Relaxed structures from a DFT study of these cases:
- tricarbonyl(2,3-dimethylbutadiene)ruthenium adsorbed on a full inhibitor layer of butanethiol (bound by BuSH → C4H9S* + ½ H2; 6.1 per nm²) on bare Cu(111)
- the reaction Ru(dmbd)(CO)3 → Ru(dmbd)(CO)2* + CO* (Ru(dmbd)(CO)3 = tricarbonyl(2,3-dimethylbutadiene)ruthenium) at a full inhibitor layer of butanethiol (bound by BuSH → C4H9S* + ½ H2; 6.1 per nm²) on bare Cu(111)
- the reaction [C4H9S]* + Ru(dmbd)(CO)3 → [C4H9S]Ru(dmbd)(CO)2* + CO (Ru(dmbd)(CO)3 = tricarbonyl(2,3-dimethylbutadiene)ruthenium) at a full inhibitor layer of butanethiol (bound by BuSH → C4H9S* + ½ H2; 6.1 per nm²) on bare Cu(111)
- tricarbonyl(2,3-dimethylbutadiene)ruthenium adsorbed on a full inhibitor layer of butanethiol (bound by BuSH → C4H9S* + ½ H2; 6.1 per nm²), less one molecule per cell, on bare Cu(111)
- the reaction Ru(dmbd)(CO)3 → Ru(dmbd)(CO)2* + CO* (Ru(dmbd)(CO)3 = tricarbonyl(2,3-dimethylbutadiene)ruthenium) at a full inhibitor layer of butanethiol (bound by BuSH → C4H9S* + ½ H2; 6.1 per nm²), less one molecule per cell, on bare Cu(111)
- the reaction [C4H9S]* + Ru(dmbd)(CO)3 → [C4H9S]Ru(dmbd)(CO)2* + CO (Ru(dmbd)(CO)3 = tricarbonyl(2,3-dimethylbutadiene)ruthenium) at a full inhibitor layer of butanethiol (bound by BuSH → C4H9S* + ½ H2; 6.1 per nm²), less one molecule per cell, on bare Cu(111)

They can include metastable forms and reference structures, such as a clean host or a free molecule. Learned potentials proposed many of the starting structures, and made any amorphous part.

A slab (C45Cu108H91O3RuS9), relaxed in r2SCAN+rVV10 with the first 54 atoms held:
257
Lattice="13.0813 0 0 -6.5407 11.3288 0 0 0 32.5" pbc="T T F"
Cu 2.907 0 6
Cu 7.267 0 6
Cu 11.628 0 6
Cu 0.727 1.259 6
Cu 5.087 1.259 6
Cu 9.448 1.259 6
Cu -1.454 2.518 6
Cu 2.907 2.518 6
Cu 7.267 2.518 6
Cu 0.727 3.776 6
Cu 5.087 3.776 6
Cu 9.448 3.776 6
Cu -1.454 5.035 6
Cu 2.907 5.035 6
Cu 7.267 5.035 6
Cu -3.634 6.294 6
Cu 0.727 6.294 6
Cu 5.087 6.294 6
Cu -1.454 7.553 6
Cu 2.907 7.553 6
Cu 7.267 7.553 6
Cu -3.634 8.811 6
Cu 0.727 8.811 6
Cu 5.087 8.811 6
Cu -5.814 10.07 6
Cu -1.453 10.07 6
Cu 2.907 10.07 6
Cu 1.454 0 8.056
Cu 5.814 0 8.056
Cu 10.174 0 8.056
Cu -0.727 1.259 8.056
Cu 3.634 1.259 8.056
Cu 7.994 1.259 8.056
Cu 1.454 2.518 8.056
Cu 5.814 2.518 8.056
Cu 10.174 2.518 8.056
Cu -0.727 3.776 8.056
Cu 3.634 3.776 8.056
Cu 7.994 3.776 8.056
Cu -2.907 5.035 8.056
Cu 1.454 5.035 8.056
Cu 5.814 5.035 8.056
Cu -0.727 6.294 8.056
Cu 3.634 6.294 8.056
Cu 7.994 6.294 8.056
Cu -2.907 7.553 8.056
Cu 1.454 7.553 8.056
Cu 5.814 7.553 8.056
Cu -5.087 8.811 8.056
Cu -0.727 8.811 8.056
Cu 3.634 8.811 8.056
Cu -2.907 10.07 8.056
Cu 1.454 10.07 8.056
Cu 5.814 10.07 8.056
Cu 2.169 1.245 10.128
Cu 10.889 1.243 10.131
Cu 6.536 1.261 10.133
Cu 0.001 2.509 10.098
Cu 4.367 2.522 10.088
Cu 8.728 2.539 10.106
Cu 10.898 3.749 10.081
Cu 2.193 3.752 10.088
Cu 6.554 3.777 10.1
Cu 0.012 5.02 10.094
Cu 4.352 5.031 10.126
Cu 8.715 5.043 10.132
Cu -2.207 6.286 10.092
Cu 2.174 6.298 10.091
Cu 6.557 6.306 10.112
Cu -0.035 7.53 10.122
Cu 4.351 7.533 10.097
Cu 8.721 7.516 10.138
Cu 2.155 8.805 10.13
Cu 6.512 8.777 10.13
Cu -4.347 10.046 10.096
Cu -0.006 10.074 10.092
Cu 4.354 10.063 10.093
Cu -2.177 11.307 10.085
Cu 2.177 11.318 10.092
Cu 6.538 11.31 10.072
Cu -2.198 8.778 10.152
Cu -1.374 4.982 12.043
Cu 5.094 1.249 12.129
Cu 9.457 1.283 12.142
Cu -1.443 2.54 12.145
Cu 2.924 2.547 12.139
Cu 7.295 2.588 12.149
Cu 0.763 3.696 12.127
Cu 5.102 3.718 12.136
Cu 2.924 5.029 12.138
Cu 7.296 5.073 12.139
Cu 0.736 6.338 12.135
Cu 5.107 6.351 12.138
Cu 2.917 7.496 12.138
Cu 0.719 8.8 12.142
Cu -1.464 10.101 12.134
Cu 2.91 10.138 12.137
Cu 7.256 10.057 12.067
Cu -3.647 11.256 12.138
Cu 0.722 11.285 12.147
Cu 5.107 11.272 12.14
Cu 0.735 1.214 12.154
Cu 9.469 3.803 12.169
Cu -1.56 7.376 12.21
Cu 7.25 7.592 12.232
Cu -3.642 8.791 12.175
Cu 5.055 8.821 12.184
S -2.861 5.356 13.633
S 3.578 1.247 13.897
S 7.96 1.265 13.912
S 12.291 1.296 13.936
S 1.388 5.03 13.891
S 5.76 5.016 13.882
S -0.787 8.792 13.853
S 3.368 8.82 13.925
S -4.574 8.039 14.092
H 7.087 9.964 14.519
H -1.523 3.893 15.028
C -5.128 9.521 15.023
H -4.314 10.25 14.974
C -1.922 4.904 15.149
H 5.415 0.411 15.209
H 9.753 0.355 15.241
H 5.382 2.18 15.188
H 0.78 2.554 15.249
H -1.072 5.592 15.161
H 7.586 5.763 15.247
H 3.21 5.88 15.22
H 1.161 0.831 15.28
C 4.767 1.285 15.313
H 9.748 2.122 15.278
H 7.439 3.99 15.255
H 3.099 4.115 15.306
C 6.885 4.929 15.342
H 5.138 7.974 15.313
C 9.116 1.235 15.36
C 0.351 1.555 15.37
C 2.521 5.042 15.354
H 0.855 7.969 15.384
C 0.194 8.839 15.41
C 4.468 8.832 15.409
H 0.815 9.737 15.36
H 5.059 9.75 15.356
C -2.738 5.048 16.422
H -3.289 5.995 16.391
H 9.588 4.256 16.48
H 6.902 8.363 16.505
C 7.601 9.204 16.469
C 4.005 1.282 16.622
H 5.34 4.186 16.638
C 6.071 5.004 16.62
C 1.713 5.152 16.634
H 5.483 5.93 16.622
H 1.155 6.096 16.631
H -1.385 7.957 16.563
C -0.725 8.832 16.615
H -1.383 9.709 16.57
H 7.712 0.304 16.69
H 3.354 0.401 16.658
H 12.149 0.438 16.681
C 8.33 1.209 16.657
C -0.407 1.402 16.674
H 3.333 2.149 16.659
H 7.628 2.051 16.673
H -1.192 2.163 16.732
H 0.956 4.36 16.655
H 2.995 7.882 16.652
C 3.627 8.778 16.675
H 2.938 9.631 16.683
H 7.06 10.07 16.87
H -3.844 7.955 17.141
H -3.527 9.673 17.242
C -4.303 8.916 17.389
H -1.112 5.828 17.59
H -1.256 4.09 17.664
C -1.844 5.015 17.66
H 5.596 0.425 17.789
H 1.266 0.715 17.841
C 4.92 1.286 17.842
H 5.564 2.172 17.812
H 9.839 2.175 17.846
H 7.562 4.04 17.83
H 9.931 0.429 17.871
C 9.225 1.268 17.891
C 0.5 1.497 17.896
H 1.05 2.445 17.869
H 3.14 4.129 17.878
C 6.938 4.941 17.87
C 2.573 5.068 17.891
H 7.639 5.785 17.871
H 3.323 5.867 17.876
C 0.042 8.83 17.932
H 5.124 7.919 17.966
H 0.718 7.969 17.955
C 4.45 8.785 17.961
H 0.688 9.715 17.978
H 5.095 9.671 17.975
C -4.732 8.949 18.855
C -2.614 5.134 18.966
H -3.201 6.06 18.994
H 7.604 8.142 19.044
C 4.14 1.247 19.146
H 9.765 4.306 19.097
H -1.511 7.907 19.13
C -0.875 8.798 19.148
H -5.2 9.9 19.117
H 3.503 0.361 19.195
C 8.435 1.249 19.194
C -0.264 1.38 19.209
H 3.483 2.116 19.246
H 5.388 4.124 19.151
H 1.027 4.333 19.227
C 6.121 4.936 19.155
C 1.75 5.152 19.17
H 1.183 6.086 19.215
H 2.946 7.878 19.238
C 3.582 8.766 19.213
H 2.927 9.64 19.246
H -1.527 9.677 19.17
H 7.826 0.344 19.275
H 12.278 0.429 19.265
H 7.755 2.103 19.255
H -1.006 2.178 19.305
H 5.569 5.872 19.283
H -3.824 8.852 19.493
H -1.94 5.144 19.827
H 4.8 1.225 20.016
H 6.761 4.803 20.028
H 9.097 1.285 20.062
H 0.406 1.432 20.068
H 2.382 5.102 20.058
H -0.309 8.784 20.082
H 4.187 8.77 20.123
Cu 8.428 7.754 20.785
H 9.232 5.571 21.342
O -4.266 11.082 21.337
H -2.277 7.397 21.707
H 7.495 5.676 21.78
C 8.471 6.152 21.879
C -4.269 10.11 21.966
C -2.306 7.678 22.752
H -1.407 8.17 23.104
Ru -4.31 8.634 23.152
C 8.813 6.331 23.321
C 6.9 8.707 23.484
C -3.015 6.872 23.696
O 5.771 8.723 23.695
H 6.918 5.605 24.008
H 8.264 4.515 24.312
C 7.966 5.57 24.305
C -3.839 9.525 24.757
C -2.459 6.722 25.085
H -1.933 5.765 25.155
H 8.043 5.948 25.322
H -1.739 7.511 25.297
O -3.644 10.214 25.658
H -3.222 6.738 25.861

A slab (C41Cu108H82O3RuS8), relaxed in r2SCAN+rVV10 with the first 54 atoms held:
243
Lattice="13.0813 0 0 -6.5407 11.3288 0 0 0 32.5" pbc="T T F"
Cu 2.907 0 6
Cu 7.267 0 6
Cu 11.628 0 6
Cu 0.727 1.259 6
Cu 5.087 1.259 6
Cu 9.448 1.259 6
Cu -1.454 2.518 6
Cu 2.907 2.518 6
Cu 7.267 2.518 6
Cu 0.727 3.776 6
Cu 5.087 3.776 6
Cu 9.448 3.776 6
Cu -1.454 5.035 6
Cu 2.907 5.035 6
Cu 7.267 5.035 6
Cu -3.634 6.294 6
Cu 0.727 6.294 6
Cu 5.087 6.294 6
Cu -1.454 7.553 6
Cu 2.907 7.553 6
Cu 7.267 7.553 6
Cu -3.634 8.811 6
Cu 0.727 8.811 6
Cu 5.087 8.811 6
Cu -5.814 10.07 6
Cu -1.453 10.07 6
Cu 2.907 10.07 6
Cu 1.454 0 8.056
Cu 5.814 0 8.056
Cu 10.174 0 8.056
Cu -0.727 1.259 8.056
Cu 3.634 1.259 8.056
Cu 7.994 1.259 8.056
Cu 1.454 2.518 8.056
Cu 5.814 2.518 8.056
Cu 10.174 2.518 8.056
Cu -0.727 3.776 8.056
Cu 3.634 3.776 8.056
Cu 7.994 3.776 8.056
Cu -2.907 5.035 8.056
Cu 1.454 5.035 8.056
Cu 5.814 5.035 8.056
Cu -0.727 6.294 8.056
Cu 3.634 6.294 8.056
Cu 7.994 6.294 8.056
Cu -2.907 7.553 8.056
Cu 1.454 7.553 8.056
Cu 5.814 7.553 8.056
Cu -5.087 8.811 8.056
Cu -0.727 8.811 8.056
Cu 3.634 8.811 8.056
Cu -2.907 10.07 8.056
Cu 1.454 10.07 8.056
Cu 5.814 10.07 8.056
Cu 2.17 1.247 10.138
Cu 6.531 1.245 10.132
Cu 10.887 1.243 10.138
Cu -0.009 2.501 10.074
Cu 4.358 2.524 10.112
Cu 8.72 2.524 10.108
Cu 2.184 3.748 10.091
Cu 6.524 3.744 10.105
Cu 10.89 3.745 10.1
Cu -0.032 5.024 10.076
Cu 4.356 5.024 10.101
Cu 8.72 5.023 10.109
Cu -2.193 6.301 10.097
Cu 2.184 6.301 10.091
Cu 6.522 6.301 10.103
Cu -0.008 7.545 10.075
Cu 4.358 7.524 10.117
Cu 8.72 7.522 10.109
Cu -2.194 8.805 10.137
Cu 2.171 8.803 10.14
Cu 6.53 8.803 10.134
Cu -4.36 10.061 10.093
Cu 0.003 10.063 10.101
Cu 4.364 10.064 10.096
Cu -2.177 11.314 10.092
Cu 2.183 11.315 10.095
Cu 6.544 11.312 10.102
Cu 5.091 1.278 12.139
Cu -1.433 2.567 12.149
Cu 0.723 3.801 12.084
Cu -1.442 5.026 12.098
Cu 2.861 5.027 12.097
Cu 7.277 5.024 12.067
Cu 0.724 6.25 12.084
Cu -1.436 7.483 12.145
Cu 5.089 8.775 12.147
Cu -5.807 10.116 12.141
Cu -1.444 10.116 12.146
Cu 2.912 10.118 12.136
Cu -3.629 11.262 12.129
Cu 0.735 11.263 12.138
Cu 0.725 1.286 12.157
Cu 9.456 1.271 12.151
Cu 2.873 2.601 12.181
Cu 7.27 2.582 12.16
Cu 5.089 3.778 12.203
Cu 9.474 3.763 12.2
Cu -3.608 6.289 12.201
Cu 5.088 6.273 12.205
Cu 2.873 7.452 12.184
Cu 7.268 7.465 12.155
Cu -3.628 8.783 12.152
Cu 0.725 8.766 12.157
Cu 5.097 11.263 12.15
S 3.557 1.243 13.871
S 12.269 1.248 13.922
S 7.918 1.259 13.897
S -0.821 8.797 13.915
S 3.555 8.805 13.883
S 7.904 8.782 13.894
S 4.994 5.026 14.107
S 9.965 5.026 14.075
H -0.934 5.917 14.648
H -0.933 4.142 14.651
H 7.164 4.143 14.732
H 7.158 5.913 14.743
C -1.49 5.03 14.967
C 6.591 5.024 15.035
H 5.401 0.523 15.231
H 1.02 0.429 15.256
H 9.775 0.573 15.266
C 4.675 1.333 15.337
H 0.93 2.194 15.295
H 5.201 2.288 15.259
H 9.544 2.332 15.295
H -3.551 7.714 15.297
H 0.899 7.837 15.307
H 5.185 7.756 15.288
H -3.33 9.475 15.269
H 5.383 9.522 15.267
H 1.007 9.601 15.26
C 0.34 1.276 15.373
C 9.032 1.367 15.37
C -4.068 8.676 15.37
C 4.657 8.711 15.364
C 0.318 8.76 15.375
C -1.681 5.032 16.472
C 6.339 5.012 16.53
H 3.288 0.287 16.59
C 3.868 1.218 16.615
C 8.227 1.238 16.648
C -4.876 8.8 16.648
C 3.837 8.821 16.635
H -1.087 9.771 16.633
H 3.254 9.75 16.605
H 7.704 0.274 16.653
H 12.039 0.279 16.671
C -0.453 1.204 16.664
H 3.143 2.037 16.665
H 7.446 2.007 16.67
H 11.903 2.026 16.696
H -1.213 8.026 16.691
H 3.111 8.002 16.674
H 7.43 8.025 16.673
C -0.492 8.85 16.654
H -5.406 9.76 16.652
H 5.734 4.136 16.795
H -2.271 4.158 16.775
H -2.262 5.913 16.773
H 5.736 5.885 16.81
H 0.236 4.144 16.871
H 0.253 5.89 16.861
H 8.228 4.122 17.046
H 8.249 5.865 17.034
C -0.334 5.025 17.189
C 7.639 5.003 17.326
H 1.198 0.472 17.834
H 5.527 0.467 17.761
H 9.895 0.601 17.848
H -3.197 9.439 17.829
H 1.142 9.61 17.83
H 5.474 9.576 17.812
C 4.746 1.228 17.862
C 0.435 1.254 17.904
C 9.099 1.352 17.895
H 0.982 2.204 17.923
H 5.269 2.188 17.936
H 9.606 2.325 17.895
H -3.502 7.719 17.904
C -4 8.696 17.893
C 0.373 8.834 17.911
C 4.696 8.809 17.897
H 0.914 7.883 17.972
H 5.227 7.853 17.972
O 3.344 4.546 18.191
C -0.473 5.035 18.704
C 7.39 5.02 18.826
H -1.059 4.178 19.048
H -0.984 5.94 19.045
H 3.384 0.041 19.065
C 3.944 0.977 19.131
H 6.774 4.168 19.13
H 6.852 5.925 19.119
H -0.974 10.001 19.145
H 3.325 9.988 19.096
H 12.22 0.119 19.226
H 7.806 0.215 19.218
C -0.353 1.086 19.197
C 8.305 1.187 19.184
H 0.499 4.994 19.2
C -4.784 8.889 19.183
C -0.441 9.049 19.18
C 3.876 9.046 19.158
H -5.266 9.87 19.209
H 3.221 1.78 19.296
H 11.963 1.86 19.294
H 7.531 1.955 19.267
C 3.444 4.791 19.304
H 7.511 8.138 19.283
H 3.141 8.249 19.302
H -1.189 8.262 19.307
H 8.321 4.985 19.398
H 4.594 0.909 20.006
H 4.508 9.087 20.046
H 0.299 1.147 20.072
H 8.949 1.263 20.063
H -4.138 8.811 20.061
H 0.194 9.05 20.067
Ru 3.538 5.119 21.194
H 2.624 2.531 21.313
H 4.6 2.595 21.28
C 2.135 6.403 21.341
C 4.928 6.425 21.254
O 5.805 7.157 21.355
O 1.27 7.143 21.486
H 1.166 3.538 21.727
C 4.942 3.51 21.743
H 6.011 3.677 21.661
C 2.245 3.432 21.78
C 4.308 3.996 22.938
C 2.883 3.957 22.957
H 6.087 4.909 23.699
H 1.077 4.773 23.764
C 2.07 4.478 24.104
C 5.121 4.561 24.065
H 2.53 5.329 24.603
H 4.629 5.387 24.576
H 1.938 3.684 24.846
H 5.314 3.777 24.803

A slab (C41Cu108H82O3RuS8), relaxed in r2SCAN+rVV10 with the first 54 atoms held:
243
Lattice="13.0813 0 0 -6.5407 11.3288 0 0 0 32.5" pbc="T T F"
Cu 2.907 0 6
Cu 7.267 0 6
Cu 11.628 0 6
Cu 0.727 1.259 6
Cu 5.087 1.259 6
Cu 9.448 1.259 6
Cu -1.454 2.518 6
Cu 2.907 2.518 6
Cu 7.267 2.518 6
Cu 0.727 3.776 6
Cu 5.087 3.776 6
Cu 9.448 3.776 6
Cu -1.454 5.035 6
Cu 2.907 5.035 6
Cu 7.267 5.035 6
Cu -3.634 6.294 6
Cu 0.727 6.294 6
Cu 5.087 6.294 6
Cu -1.454 7.553 6
Cu 2.907 7.553 6
Cu 7.267 7.553 6
Cu -3.634 8.811 6
Cu 0.727 8.811 6
Cu 5.087 8.811 6
Cu -5.814 10.07 6
Cu -1.453 10.07 6
Cu 2.907 10.07 6
Cu 1.454 0 8.056
Cu 5.814 0 8.056
Cu 10.174 0 8.056
Cu -0.727 1.259 8.056
Cu 3.634 1.259 8.056
Cu 7.994 1.259 8.056
Cu 1.454 2.518 8.056
Cu 5.814 2.518 8.056
Cu 10.174 2.518 8.056
Cu -0.727 3.776 8.056
Cu 3.634 3.776 8.056
Cu 7.994 3.776 8.056
Cu -2.907 5.035 8.056
Cu 1.454 5.035 8.056
Cu 5.814 5.035 8.056
Cu -0.727 6.294 8.056
Cu 3.634 6.294 8.056
Cu 7.994 6.294 8.056
Cu -2.907 7.553 8.056
Cu 1.454 7.553 8.056
Cu 5.814 7.553 8.056
Cu -5.087 8.811 8.056
Cu -0.727 8.811 8.056
Cu 3.634 8.811 8.056
Cu -2.907 10.07 8.056
Cu 1.454 10.07 8.056
Cu 5.814 10.07 8.056
Cu 2.17 1.246 10.14
Cu 6.53 1.244 10.133
Cu 10.886 1.242 10.138
Cu -0.009 2.5 10.073
Cu 4.358 2.523 10.115
Cu 8.719 2.522 10.107
Cu 2.185 3.747 10.092
Cu 6.523 3.744 10.105
Cu 10.89 3.743 10.097
Cu -0.031 5.023 10.074
Cu 4.356 5.023 10.102
Cu 8.72 5.023 10.105
Cu -2.193 6.302 10.095
Cu 2.184 6.299 10.091
Cu 6.521 6.302 10.104
Cu -0.008 7.544 10.075
Cu 4.358 7.522 10.117
Cu 8.72 7.523 10.108
Cu -2.193 8.805 10.136
Cu 2.171 8.801 10.139
Cu 6.53 8.803 10.133
Cu -4.36 10.062 10.093
Cu 0.003 10.063 10.101
Cu 4.363 10.063 10.095
Cu -2.177 11.314 10.094
Cu 2.182 11.314 10.095
Cu 6.544 11.311 10.102
Cu 5.093 1.277 12.145
Cu -1.434 2.564 12.146
Cu 0.724 3.799 12.082
Cu -1.443 5.025 12.09
Cu 2.86 5.025 12.098
Cu 7.277 5.024 12.062
Cu 0.724 6.249 12.082
Cu -1.435 7.484 12.146
Cu 5.091 8.772 12.144
Cu -5.806 10.115 12.14
Cu -1.444 10.116 12.147
Cu 2.911 10.115 12.134
Cu -3.63 11.263 12.134
Cu 0.736 11.261 12.139
Cu 0.724 1.285 12.157
Cu 9.453 1.269 12.152
Cu 2.872 2.597 12.188
Cu 7.27 2.582 12.159
Cu 5.086 3.778 12.207
Cu 9.473 3.76 12.192
Cu -3.608 6.289 12.196
Cu 5.086 6.27 12.209
Cu 2.872 7.451 12.186
Cu 7.267 7.466 12.156
Cu -3.627 8.783 12.151
Cu 0.724 8.766 12.157
Cu 5.095 11.26 12.151
S 3.57 1.241 13.882
S 12.266 1.243 13.919
S 7.909 1.258 13.898
S -0.819 8.797 13.919
S 3.566 8.8 13.881
S 7.914 8.782 13.896
S 4.991 5.023 14.117
S 9.964 5.022 14.064
H -0.918 4.148 14.593
H -0.938 5.922 14.62
H 7.177 4.142 14.678
H 7.166 5.912 14.7
C -1.481 5.024 14.931
C 6.61 5.02 15.004
H 1.018 0.414 15.248
H 5.408 0.543 15.263
H 9.771 0.571 15.261
H 0.92 2.178 15.307
H 5.179 2.305 15.296
H 9.527 2.328 15.308
H -3.551 7.693 15.294
H 5.172 7.706 15.279
H 0.905 7.813 15.289
H -3.308 9.451 15.27
H 5.412 9.467 15.267
H 1.026 9.576 15.259
C 0.334 1.258 15.373
C 4.668 1.341 15.366
C 9.022 1.359 15.373
C -4.057 8.661 15.371
C 0.331 8.74 15.37
C 4.667 8.673 15.361
C -1.642 5 16.439
C 6.422 4.999 16.508
H 7.706 0.241 16.647
H 3.288 0.266 16.602
C 3.85 1.208 16.635
C -4.861 8.792 16.65
C 3.851 8.795 16.632
H 3.293 9.74 16.611
H 12.043 0.233 16.661
C -0.465 1.168 16.66
C 8.22 1.21 16.652
H 3.107 2.012 16.677
H 7.433 1.972 16.687
H 11.877 1.977 16.689
H -2.213 4.113 16.742
H -1.207 8.014 16.684
H 3.105 7.994 16.665
H 7.434 8.028 16.673
C -0.465 8.821 16.66
H -5.377 9.76 16.658
H -1.036 9.758 16.669
H 0.297 4.13 16.767
H 5.84 4.115 16.799
H -2.224 5.869 16.769
H 0.292 5.875 16.779
H 5.829 5.867 16.822
H 8.354 4.139 16.886
H 8.338 5.88 16.919
C -0.274 4.998 17.114
C 7.767 4.998 17.227
H 1.194 0.468 17.84
H 5.503 0.483 17.812
H 9.915 0.592 17.825
H -3.174 9.402 17.838
H 1.197 9.51 17.841
H 5.509 9.497 17.815
C 0.413 1.232 17.907
C 4.709 1.234 17.897
C 9.095 1.316 17.897
H 0.938 2.194 17.934
H 9.571 2.305 17.922
H -3.504 7.685 17.902
H 0.939 7.784 17.924
C -3.987 8.67 17.895
C 0.415 8.747 17.904
C 4.71 8.751 17.893
H 5.219 2.202 17.976
O 3.269 5.052 17.982
H 5.214 7.779 17.96
C -0.364 4.988 18.631
C 7.621 4.967 18.74
H -0.892 4.1 18.989
H -0.905 5.864 18.999
H 3.359 0.025 19.09
H 7.082 4.072 19.061
H 0.631 4.993 19.08
C 3.493 5.03 19.104
H 7.056 5.834 19.095
H 3.371 9.956 19.1
H 7.863 0.092 19.199
H 12.216 0.061 19.214
C -0.381 1.041 19.192
C 3.89 0.978 19.156
C 8.314 1.088 19.184
H 8.591 4.972 19.245
C -4.774 8.865 19.184
C -0.376 8.93 19.192
C 3.895 8.998 19.155
H -5.234 9.856 19.218
H -0.857 9.911 19.223
H 3.143 1.764 19.299
H 7.504 1.813 19.288
H 11.913 1.794 19.286
H 7.505 8.13 19.27
H -1.166 8.179 19.281
H 3.142 8.217 19.292
H 4.522 0.947 20.045
H 4.528 9.015 20.044
H 0.261 1.116 20.073
H 8.955 1.178 20.064
H -4.135 8.764 20.064
H 0.267 8.846 20.072
H 1.18 4.01 20.991
Ru 3.756 5.001 21.01
H 1.185 6.005 21.013
C 5.084 3.638 21.157
C 5.089 6.355 21.189
O 5.874 2.82 21.3
O 5.884 7.166 21.35
H 2.218 2.578 21.411
C 2.075 3.65 21.483
C 2.082 6.349 21.514
H 2.231 7.422 21.467
C 2.531 4.271 22.697
C 2.535 5.697 22.714
H 3.361 2.467 23.492
H 3.371 7.478 23.553
C 3.022 3.441 23.845
C 3.029 6.497 23.882
H 3.836 3.911 24.395
H 3.842 6.01 24.418
H 2.2 3.266 24.546
H 2.209 6.657 24.588
